Relaxed structures from a DFT study of In on Mo's site at the 1/2⟨111⟩ screw dislocation in Mo (Im-3m)

They can include metastable forms and reference structures, such as a clean host or a free molecule. Learned potentials proposed many of the starting structures, and made any amorphous part.

The defect in the dipole's cell (InMo692), relaxed in PBEsol with the first 510 atoms held:
693
Lattice="26.8772 -24.396 1.3538 26.8772 24.396 -1.3538 0 0 8.1315" pbc="T T T"
Mo 27.551 21.079 -1.038
Mo 37.763 12.198 -0.619
Mo 14.741 12.197 -0.55
Mo 18.612 9.994 -0.378
Mo 33.944 9.976 -0.445
Mo 18.611 14.401 -0.379
Mo 33.944 14.419 -0.445
Mo 18.619 5.584 -0.28
Mo 22.465 7.778 -0.258
Mo 30.125 7.75 -0.296
Mo 26.304 9.98 -0.275
Mo 22.466 12.197 -0.3
Mo 30.128 12.197 -0.337
Mo 26.304 14.414 -0.275
Mo 22.464 16.616 -0.258
Mo 30.125 16.645 -0.294
Mo 30.104 3.303 -0.164
Mo 26.291 5.543 -0.197
Mo 26.291 18.851 -0.195
Mo 30.104 21.093 -0.162
Mo 18.591 1.157 -0.052
Mo 9.552 3.385 -0.087
Mo 22.445 3.35 -0.132
Mo 44.13 5.527 -0.096
Mo 26.25 1.105 -0.048
Mo 26.25 23.29 -0.046
Mo 40.315 3.336 0.076
Mo 9.573 7.785 0.066
Mo 33.864 -3.379 0.217
Mo 18.54 -3.298 0.217
Mo 37.721 -1.165 0.218
Mo 14.756 -1.093 0.219
Mo 40.31 7.77 0.152
Mo 46.767 -3.369 0.291
Mo 13.46 5.582 0.335
Mo 13.452 9.99 0.295
Mo 36.489 9.981 0.348
Mo 36.489 14.414 0.348
Mo 42.921 -1.168 0.367
Mo 4.481 -1.073 0.375
Mo 50.574 -1.123 0.409
Mo 36.49 5.544 0.408
Mo 14.707 -5.544 0.492
Mo 46.715 1.072 0.525
Mo 8.275 1.167 0.533
Mo 17.328 7.789 0.514
Mo 32.672 7.75 0.537
Mo 17.321 12.197 0.467
Mo 32.672 12.197 0.495
Mo 32.671 16.646 0.538
Mo 37.745 -9.991 0.606
Mo 37.737 -5.582 0.565
Mo 21.183 9.991 0.593
Mo 28.854 9.975 0.601
Mo 25.027 12.197 0.622
Mo 21.183 14.403 0.593
Mo 28.854 14.42 0.602
Mo 10.887 -7.77 0.749
Mo 36.44 1.092 0.681
Mo 13.476 1.164 0.683
Mo 32.656 3.297 0.683
Mo 17.332 3.379 0.684
Mo 28.844 5.531 0.683
Mo 21.181 5.573 0.682
Mo 25.023 7.767 0.661
Mo 25.022 16.627 0.661
Mo 21.18 18.821 0.681
Mo 28.843 18.864 0.685
Mo 41.624 -7.786 0.834
Mo 10.882 -3.336 0.824
Mo 28.804 1.088 0.845
Mo 24.998 3.333 0.777
Mo 42.866 3.307 0.773
Mo 8.274 5.585 0.841
Mo 24.997 21.062 0.779
Mo 24.946 -1.106 0.948
Mo 21.143 1.14 0.86
Mo 42.856 7.758 0.922
Mo 7.066 -5.528 0.996
Mo 41.644 -3.385 0.987
Mo 32.605 -1.158 0.952
Mo 17.288 -1.068 1.019
Mo 45.495 -5.585 1.072
Mo 39.037 1.108 1.125
Mo 12.16 3.405 1.129
Mo 39.036 5.555 1.128
Mo 12.16 7.783 1.13
Mo 39.037 9.986 1.128
Mo 49.321 -3.351 1.222
Mo 7.031 -1.067 1.238
Mo 17.254 -5.528 1.26
Mo 36.428 -3.385 1.264
Mo 45.468 -1.158 1.301
Mo 35.217 7.758 1.334
Mo 16.033 9.992 1.327
Mo 35.216 12.198 1.302
Mo 16.033 14.403 1.326
Mo 35.217 16.638 1.335
Mo 36.449 -7.785 1.418
Mo 13.438 -3.337 1.432
Mo 3.176 1.141 1.397
Mo 49.269 1.088 1.41
Mo 16.046 5.584 1.418
Mo 31.4 9.973 1.448
Mo 31.4 14.422 1.449
Mo 13.434 -12.198 1.52
Mo 13.433 -7.771 1.506
Mo 35.207 3.307 1.482
Mo 31.394 5.524 1.536
Mo 19.9 7.787 1.502
Mo 23.747 9.985 1.53
Mo 19.897 12.197 1.456
Mo 27.58 12.197 1.513
Mo 23.747 14.409 1.53
Mo 19.899 16.607 1.502
Mo 31.394 18.871 1.538
Mo 40.328 -9.991 1.648
Mo 41.633 1.091 1.572
Mo 10.846 1.166 1.581
Mo 45.417 3.297 1.571
Mo 6.988 3.379 1.576
Mo 19.891 3.368 1.649
Mo 23.737 5.558 1.61
Mo 27.576 7.757 1.552
Mo 27.576 16.637 1.553
Mo 23.736 18.836 1.611
Mo 40.336 -5.583 1.687
Mo 31.358 1.073 1.729
Mo 16.045 1.166 1.726
Mo 27.551 3.316 1.671
Mo 27.551 21.079 1.672
Mo 27.5 -23.273 1.845
Mo 9.613 -5.544 1.763
Mo 27.5 -1.123 1.845
Mo 23.697 1.122 1.766
Mo 41.583 5.543 1.848
Mo 44.204 -7.79 1.866
Mo 35.151 -1.167 1.885
Mo 19.838 -1.074 1.882
Mo 10.861 5.582 1.923
Mo 41.585 9.981 1.909
Mo 44.208 -3.379 2.035
Mo 5.78 -3.297 2.04
Mo 40.35 -1.167 2.029
Mo 9.564 -1.092 2.039
Mo 15.989 -3.308 2.129
Mo 37.763 7.77 2.105
Mo 37.763 12.198 2.091
Mo 35.15 -5.585 2.193
Mo 1.927 -1.089 2.201
Mo 48.02 -1.142 2.214
Mo 37.759 3.336 2.178
Mo 14.747 7.785 2.193
Mo 14.741 12.197 2.161
Mo 15.98 -7.759 2.277
Mo 51.823 1.105 2.303
Mo 5.729 1.157 2.31
Mo 14.768 3.384 2.347
Mo 18.612 9.994 2.332
Mo 33.944 9.976 2.265
Mo 18.611 14.401 2.332
Mo 33.944 14.419 2.266
Mo 44.165 1.067 2.373
Mo 33.943 5.527 2.351
Mo 18.619 5.584 2.431
Mo 30.125 7.75 2.415
Mo 26.304 9.98 2.436
Mo 22.466 12.197 2.411
Mo 30.128 12.197 2.373
Mo 26.304 14.414 2.436
Mo 30.125 16.645 2.417
Mo 39.037 -12.198 2.483
Mo 12.16 -9.986 2.483
Mo 39.036 -7.784 2.481
Mo 12.16 -5.555 2.483
Mo 39.037 -3.406 2.482
Mo 12.159 -1.109 2.486
Mo 30.104 3.303 2.546
Mo 26.291 5.543 2.514
Mo 22.465 7.778 2.452
Mo 22.464 16.616 2.452
Mo 26.291 18.851 2.515
Mo 30.104 21.093 2.549
Mo 33.908 1.067 2.592
Mo 9.552 3.385 2.624
Mo 22.445 3.35 2.579
Mo 44.13 5.527 2.615
Mo 26.25 1.105 2.663
Mo 18.591 1.157 2.659
Mo 26.25 23.29 2.665
Mo 42.922 -5.586 2.769
Mo 8.331 -3.307 2.838
Mo 22.392 -1.089 2.766
Mo 30.053 -1.141 2.751
Mo 40.315 3.336 2.786
Mo 9.573 7.785 2.777
Mo 33.864 -3.379 2.928
Mo 18.54 -3.298 2.928
Mo 37.721 -1.165 2.929
Mo 14.756 -1.093 2.93
Mo 40.31 7.77 2.862
Mo 46.767 -3.369 3.001
Mo 13.46 5.582 3.046
Mo 13.452 9.99 3.005
Mo 42.921 -1.168 3.078
Mo 4.481 -1.073 3.086
Mo 50.574 -1.123 3.12
Mo 36.49 5.544 3.118
Mo 36.489 9.981 3.058
Mo 36.489 14.414 3.059
Mo 14.707 -5.544 3.203
Mo 46.715 1.072 3.236
Mo 8.275 1.167 3.243
Mo 17.328 7.789 3.224
Mo 32.672 7.75 3.247
Mo 17.321 12.197 3.178
Mo 32.672 12.197 3.205
Mo 32.671 16.646 3.249
Mo 37.745 -14.406 3.317
Mo 14.708 -9.982 3.263
Mo 37.745 -9.991 3.316
Mo 37.737 -5.582 3.276
Mo 21.183 9.991 3.303
Mo 28.854 9.975 3.312
Mo 25.027 12.197 3.332
Mo 21.183 14.403 3.303
Mo 28.854 14.42 3.313
Mo 36.441 1.092 3.392
Mo 13.476 1.164 3.394
Mo 32.656 3.297 3.394
Mo 17.332 3.379 3.394
Mo 28.844 5.531 3.393
Mo 21.181 5.573 3.393
Mo 25.023 7.767 3.371
Mo 25.022 16.627 3.372
Mo 21.18 18.821 3.392
Mo 28.844 18.864 3.396
Mo 10.887 -7.77 3.459
Mo 41.624 -7.786 3.545
Mo 10.882 -3.336 3.535
Mo 24.998 3.333 3.488
Mo 42.866 3.307 3.483
Mo 24.997 21.062 3.489
Mo 21.143 1.14 3.571
Mo 28.804 1.088 3.556
Mo 8.274 5.585 3.552
Mo 42.856 7.758 3.633
Mo 7.066 -5.528 3.707
Mo 41.644 -3.385 3.697
Mo 32.605 -1.158 3.663
Mo 17.288 -1.068 3.73
Mo 24.946 -1.106 3.658
Mo 45.495 -5.585 3.782
Mo 39.037 1.108 3.835
Mo 12.16 3.405 3.839
Mo 39.036 5.555 3.839
Mo 12.16 7.783 3.84
Mo 39.037 9.986 3.839
Mo 49.321 -3.351 3.932
Mo 7.031 -1.067 3.949
Mo 17.254 -5.528 3.97
Mo 36.429 -3.385 3.975
Mo 45.468 -1.158 4.011
Mo 35.217 7.758 4.045
Mo 16.033 9.992 4.037
Mo 35.216 12.198 4.013
Mo 16.033 14.403 4.036
Mo 35.217 16.638 4.045
Mo 36.449 -7.785 4.129
Mo 13.438 -3.337 4.143
Mo 3.176 1.141 4.108
Mo 49.269 1.088 4.12
Mo 16.046 5.584 4.129
Mo 13.434 -12.198 4.23
Mo 13.433 -7.771 4.217
Mo 35.207 3.307 4.193
Mo 31.394 5.524 4.246
Mo 19.9 7.787 4.213
Mo 23.747 9.985 4.24
Mo 31.4 9.973 4.158
Mo 19.897 12.197 4.166
Mo 27.58 12.197 4.223
Mo 23.747 14.409 4.24
Mo 31.4 14.422 4.159
Mo 19.899 16.607 4.212
Mo 31.394 18.871 4.248
Mo 41.633 1.091 4.283
Mo 10.846 1.166 4.292
Mo 45.417 3.297 4.281
Mo 6.988 3.379 4.286
Mo 23.737 5.558 4.321
Mo 27.576 7.757 4.262
Mo 27.576 16.637 4.264
Mo 23.736 18.836 4.321
Mo 40.328 -9.991 4.359
Mo 40.336 -5.583 4.398
Mo 31.358 1.073 4.439
Mo 16.045 1.166 4.437
Mo 27.551 3.316 4.381
Mo 19.891 3.368 4.359
Mo 27.551 21.079 4.383
Mo 9.613 -5.544 4.473
Mo 23.697 1.122 4.476
Mo 27.5 -23.273 4.556
Mo 44.204 -7.79 4.576
Mo 35.151 -1.167 4.596
Mo 19.838 -1.074 4.593
Mo 27.5 -1.123 4.556
Mo 41.583 5.543 4.558
Mo 10.861 5.582 4.634
Mo 41.585 9.981 4.619
Mo 44.209 -3.379 4.746
Mo 40.351 -1.167 4.739
Mo 9.564 -1.092 4.749
Mo 5.78 -3.298 4.751
Mo 15.989 -3.308 4.839
Mo 37.763 7.77 4.815
Mo 37.763 12.198 4.802
Mo 35.15 -5.585 4.903
Mo 1.927 -1.089 4.911
Mo 48.02 -1.142 4.924
Mo 37.759 3.336 4.889
Mo 14.747 7.785 4.903
Mo 14.741 12.197 4.871
Mo 15.98 -7.759 4.987
Mo 51.823 1.105 5.013
Mo 5.729 1.157 5.021
Mo 18.612 9.994 5.043
Mo 33.944 9.976 4.976
Mo 18.611 14.401 5.042
Mo 33.944 14.419 4.976
Mo 44.165 1.067 5.083
Mo 14.768 3.384 5.058
Mo 33.943 5.527 5.062
Mo 18.619 5.584 5.141
Mo 30.125 7.75 5.125
Mo 26.304 9.98 5.146
Mo 22.466 12.197 5.121
Mo 30.128 12.197 5.084
Mo 26.304 14.414 5.146
Mo 30.125 16.645 5.127
Mo 39.037 -12.198 5.193
Mo 12.16 -9.986 5.193
Mo 39.036 -7.784 5.192
Mo 12.16 -5.555 5.193
Mo 39.037 -3.406 5.193
Mo 12.159 -1.109 5.196
Mo 26.291 5.543 5.224
Mo 22.465 7.778 5.163
Mo 22.464 16.616 5.163
Mo 26.291 18.851 5.226
Mo 33.908 1.067 5.302
Mo 30.104 3.303 5.257
Mo 9.552 3.385 5.334
Mo 22.445 3.35 5.289
Mo 44.13 5.527 5.325
Mo 30.104 21.093 5.259
Mo 26.25 1.105 5.373
Mo 18.591 1.157 5.369
Mo 26.25 23.29 5.375
Mo 42.922 -5.586 5.48
Mo 8.331 -3.307 5.549
Mo 22.392 -1.089 5.476
Mo 30.053 -1.141 5.462
Mo 40.315 3.336 5.497
Mo 9.573 7.785 5.487
Mo 33.864 -3.379 5.638
Mo 18.54 -3.298 5.638
Mo 37.721 -1.164 5.639
Mo 14.756 -1.093 5.64
Mo 40.31 7.77 5.573
Mo 46.767 -3.369 5.712
Mo 13.452 9.99 5.716
Mo 42.921 -1.168 5.788
Mo 4.481 -1.073 5.796
Mo 50.574 -1.123 5.83
Mo 36.49 5.544 5.829
Mo 13.46 5.582 5.756
Mo 36.489 9.981 5.769
Mo 36.489 14.414 5.769
Mo 14.707 -5.544 5.913
Mo 46.715 1.072 5.946
Mo 17.328 7.789 5.935
Mo 17.321 12.197 5.888
Mo 32.672 12.197 5.916
Mo 37.745 -14.406 6.027
Mo 14.708 -9.982 5.973
Mo 37.745 -9.991 6.027
Mo 37.737 -5.582 5.986
Mo 8.275 1.167 5.954
Mo 32.672 7.75 5.958
Mo 21.183 9.991 6.014
Mo 28.854 9.975 6.022
Mo 25.027 12.197 6.043
Mo 21.183 14.403 6.014
Mo 28.854 14.42 6.024
Mo 32.671 16.646 5.96
Mo 36.44 1.092 6.102
Mo 13.476 1.164 6.105
Mo 32.656 3.297 6.104
Mo 17.332 3.379 6.105
Mo 28.844 5.531 6.104
Mo 21.181 5.573 6.103
Mo 25.023 7.767 6.082
Mo 25.022 16.627 6.083
Mo 21.18 18.821 6.103
Mo 28.844 18.864 6.107
Mo 10.887 -7.77 6.17
Mo 10.882 -3.336 6.245
Mo 24.998 3.333 6.198
Mo 42.866 3.307 6.194
Mo 24.997 21.062 6.2
Mo 41.624 -7.786 6.255
Mo 21.143 1.14 6.281
Mo 28.804 1.088 6.266
Mo 8.274 5.585 6.262
Mo 42.856 7.758 6.343
Mo 7.066 -5.528 6.417
Mo 41.644 -3.385 6.408
Mo 32.605 -1.158 6.374
Mo 17.288 -1.068 6.44
Mo 24.946 -1.106 6.369
Mo 45.495 -5.585 6.493
Mo 39.037 1.108 6.546
Mo 39.036 5.555 6.55
Mo 39.037 9.986 6.549
Mo 49.321 -3.351 6.643
Mo 12.16 3.405 6.55
Mo 12.16 7.783 6.551
Mo 17.254 -5.528 6.681
Mo 36.428 -3.385 6.685
Mo 45.468 -1.158 6.722
Mo 7.031 -1.067 6.659
Mo 16.033 9.992 6.748
Mo 35.216 12.198 6.724
Mo 16.033 14.403 6.747
Mo 36.449 -7.785 6.839
Mo 3.176 1.141 6.819
Mo 49.269 1.088 6.83
Mo 16.046 5.584 6.839
Mo 35.217 7.758 6.756
Mo 35.217 16.638 6.756
Mo 13.434 -12.198 6.941
Mo 13.433 -7.771 6.927
Mo 13.438 -3.337 6.854
Mo 35.207 3.307 6.903
Mo 19.9 7.787 6.924
Mo 31.4 9.973 6.869
Mo 19.897 12.197 6.877
Mo 27.58 12.197 6.934
Mo 31.4 14.422 6.87
Mo 19.899 16.607 6.923
Mo 41.633 1.091 6.994
Mo 10.846 1.166 7.003
Mo 45.417 3.297 6.992
Mo 6.988 3.379 6.997
Mo 31.394 5.524 6.957
Mo 23.737 5.558 7.032
Mo 27.576 7.757 6.973
Mo 23.747 9.985 6.951
Mo 23.747 14.409 6.951
Mo 27.576 16.637 6.974
Mo 23.736 18.836 7.032
Mo 31.394 18.871 6.959
Mo 40.328 -9.991 7.069
Mo 40.336 -5.583 7.108
Mo 31.358 1.073 7.149
Mo 16.045 1.166 7.148
Mo 27.551 3.316 7.092
Mo 19.891 3.368 7.07
Mo 9.613 -5.544 7.184
Mo 23.697 1.122 7.187
Mo 27.5 -23.273 7.266
Mo 44.204 -7.79 7.287
Mo 35.152 -1.167 7.306
Mo 19.838 -1.074 7.304
Mo 27.5 -1.123 7.266
Mo 41.583 5.543 7.269
Mo 10.861 5.582 7.345
Mo 41.585 9.981 7.329
Mo 40.351 -1.167 7.449
Mo 44.209 -3.379 7.457
Mo 5.78 -3.297 7.462
Mo 15.989 -3.308 7.55
Mo 9.564 -1.092 7.46
Mo 37.763 7.77 7.526
Mo 35.15 -5.585 7.614
Mo 1.927 -1.089 7.622
Mo 48.02 -1.142 7.634
Mo 37.759 3.336 7.599
Mo 14.747 7.785 7.614
Mo 15.98 -7.759 7.698
Mo 51.823 1.105 7.724
Mo 5.729 1.157 7.732
Mo 44.165 1.067 7.793
Mo 14.768 3.384 7.769
Mo 33.943 5.527 7.772
Mo 39.037 -12.198 7.903
Mo 12.16 -9.986 7.904
Mo 39.036 -7.784 7.902
Mo 12.16 -5.555 7.904
Mo 39.037 -3.406 7.904
Mo 12.159 -1.109 7.907
Mo 33.908 1.067 8.012
Mo 42.922 -5.586 8.191
Mo 22.392 -1.089 8.187
Mo 30.053 -1.141 8.172
Mo 8.33 -3.307 8.26
Mo 37.745 -14.406 8.737
Mo 14.708 -9.982 8.684
Mo 4.432 3.365 0.61
Mo 46.679 5.523 0.719
Mo 28.753 -3.348 1.032
Mo 24.904 -18.856 1.094
Mo 24.904 -5.541 1.096
Mo 21.092 -3.304 1.065
Mo 32.581 -18.814 1.182
Mo 21.069 -16.649 1.193
Mo 28.739 -16.628 1.156
Mo 24.9 -14.404 1.182
Mo 21.055 -12.198 1.235
Mo 28.716 -12.198 1.209
Mo 24.9 -9.992 1.183
Mo 28.738 -7.768 1.156
Mo 21.07 -7.748 1.194
Mo 32.58 -5.582 1.18
Mo 17.25 -14.421 1.345
Mo 32.589 -14.403 1.277
Mo 17.25 -9.976 1.346
Mo 32.589 -9.994 1.276
Mo 36.456 -12.198 1.45
Mo 23.645 -21.081 1.938
Mo 23.645 -3.316 1.94
Mo 27.461 -18.84 1.999
Mo 27.461 -5.557 2
Mo 31.308 -3.365 1.962
Mo 23.616 -16.648 2.051
Mo 31.298 -16.61 2.108
Mo 27.485 -14.473 2.051
Mo 23.544 -12.198 2.073
Mo 31.312 -12.198 2.15
Mo 27.485 -9.923 2.051
Mo 31.298 -7.786 2.108
Mo 23.616 -7.749 2.053
Mo 19.802 -5.524 2.075
Mo 19.794 -14.423 2.161
Mo 19.794 -9.974 2.163
Mo 35.166 -14.404 2.285
Mo 15.977 -12.199 2.31
Mo 35.165 -9.993 2.284
Mo 47.968 3.299 2.417
Mo 26.199 -21.065 2.832
Mo 26.198 -3.332 2.833
Mo 22.352 -18.866 2.927
Mo 30.017 -18.823 2.928
Mo 26.174 -16.644 2.947
Mo 26.174 -7.752 2.949
Mo 30.017 -5.573 2.928
Mo 22.352 -5.531 2.929
Mo 22.329 -14.429 3.008
Mo 30.027 -14.413 3.018
In 26.177 -12.198 2.99
Mo 22.33 -9.968 3.009
Mo 30.027 -9.984 3.018
Mo 18.523 -16.648 3.072
Mo 33.871 -16.608 3.098
Mo 18.523 -12.198 3.114
Mo 33.877 -12.198 3.143
Mo 33.87 -7.789 3.097
Mo 18.523 -7.75 3.074
Mo 4.43 3.368 3.32
Mo 46.678 5.522 3.429
Mo 28.753 -21.047 3.742
Mo 28.752 -3.349 3.742
Mo 24.904 -18.854 3.806
Mo 24.904 -5.542 3.808
Mo 21.09 -3.301 3.774
Mo 32.58 -18.813 3.892
Mo 21.07 -16.648 3.904
Mo 28.738 -16.626 3.873
Mo 24.856 -14.478 3.909
Mo 28.804 -12.198 3.941
Mo 24.856 -9.919 3.91
Mo 28.738 -7.77 3.874
Mo 21.07 -7.749 3.906
Mo 32.579 -5.583 3.89
Mo 32.588 -14.403 3.989
Mo 21.06 -12.198 3.953
Mo 32.588 -9.994 3.988
Mo 17.252 -14.42 4.055
Mo 17.252 -9.977 4.056
Mo 36.46 -12.198 4.16
Mo 23.644 -21.083 4.648
Mo 23.644 -3.314 4.65
Mo 27.462 -18.84 4.711
Mo 27.461 -5.557 4.712
Mo 31.306 -3.368 4.673
Mo 23.614 -16.649 4.769
Mo 31.299 -16.611 4.82
Mo 27.442 -14.397 4.782
Mo 23.629 -12.198 4.799
Mo 27.442 -9.999 4.781
Mo 31.299 -7.785 4.82
Mo 23.614 -7.748 4.771
Mo 19.8 -5.523 4.785
Mo 19.793 -14.423 4.873
Mo 31.312 -12.198 4.866
Mo 19.794 -9.974 4.874
Mo 35.167 -14.404 4.995
Mo 15.981 -12.198 5.02
Mo 35.166 -9.993 4.994
Mo 47.97 3.303 5.128
Mo 26.199 -21.063 5.543
Mo 26.198 -3.333 5.544
Mo 22.349 -18.873 5.638
Mo 30.019 -18.826 5.639
Mo 30.018 -5.571 5.639
Mo 22.348 -5.525 5.641
Mo 26.177 -16.638 5.663
Mo 22.332 -14.424 5.724
Mo 30.022 -14.413 5.733
Mo 22.332 -9.973 5.724
Mo 30.022 -9.984 5.733
Mo 26.177 -7.757 5.664
Mo 18.525 -16.648 5.783
Mo 33.87 -16.606 5.81
Mo 18.521 -12.198 5.826
Mo 26.17 -12.198 5.765
Mo 33.87 -7.79 5.808
Mo 18.525 -7.75 5.785
Mo 33.883 -12.198 5.856
Mo 4.43 3.368 6.031
Mo 46.676 5.522 6.141
Mo 28.753 -21.05 6.451
Mo 24.903 -18.855 6.514
Mo 24.903 -5.542 6.515
Mo 21.092 -3.304 6.485
Mo 28.752 -3.346 6.451
Mo 32.583 -18.814 6.601
Mo 21.071 -16.649 6.612
Mo 28.73 -16.613 6.575
Mo 24.884 -14.43 6.601
Mo 28.749 -12.198 6.628
Mo 24.884 -9.967 6.601
Mo 28.729 -7.784 6.575
Mo 21.071 -7.748 6.614
Mo 32.582 -5.582 6.599
Mo 32.589 -14.401 6.697
Mo 21.074 -12.198 6.654
Mo 32.588 -9.996 6.696
Mo 17.249 -14.422 6.764
Mo 17.249 -9.975 6.765
Mo 36.456 -12.198 6.87
Mo 23.645 -21.084 7.36
Mo 27.463 -18.839 7.423
Mo 27.463 -5.557 7.424
Mo 31.306 -3.369 7.384
Mo 23.645 -3.313 7.362
Mo 23.623 -16.634 7.482
Mo 31.298 -16.612 7.532
Mo 27.458 -14.425 7.494
Mo 23.6 -12.198 7.512
Mo 27.458 -9.971 7.494
Mo 23.623 -7.763 7.483
Mo 31.298 -7.784 7.532
Mo 19.799 -5.523 7.498
Mo 19.793 -14.422 7.584
Mo 31.295 -12.198 7.579
Mo 19.793 -9.975 7.586
Mo 35.168 -14.405 7.707
Mo 15.981 -12.198 7.73
Mo 35.168 -9.991 7.707
Mo 47.969 3.302 7.84
Mo 26.2 -21.063 8.252
Mo 22.351 -18.868 8.346
Mo 30.02 -18.829 8.346
Mo 26.169 -12.198 8.344
Mo 30.02 -5.567 8.346
Mo 22.351 -5.529 8.349
Mo 26.199 -3.333 8.253
Mo 26.172 -16.639 8.364
Mo 22.335 -14.428 8.425
Mo 30.024 -14.407 8.434
Mo 22.335 -9.968 8.425
Mo 30.024 -9.99 8.435
Mo 26.171 -7.757 8.365
Mo 18.524 -16.647 8.493
Mo 33.87 -16.607 8.518
Mo 18.516 -12.198 8.534
Mo 18.524 -7.751 8.495
Mo 33.869 -7.789 8.517
Mo 33.88 -12.198 8.564
Mo 28.754 -21.048 9.164
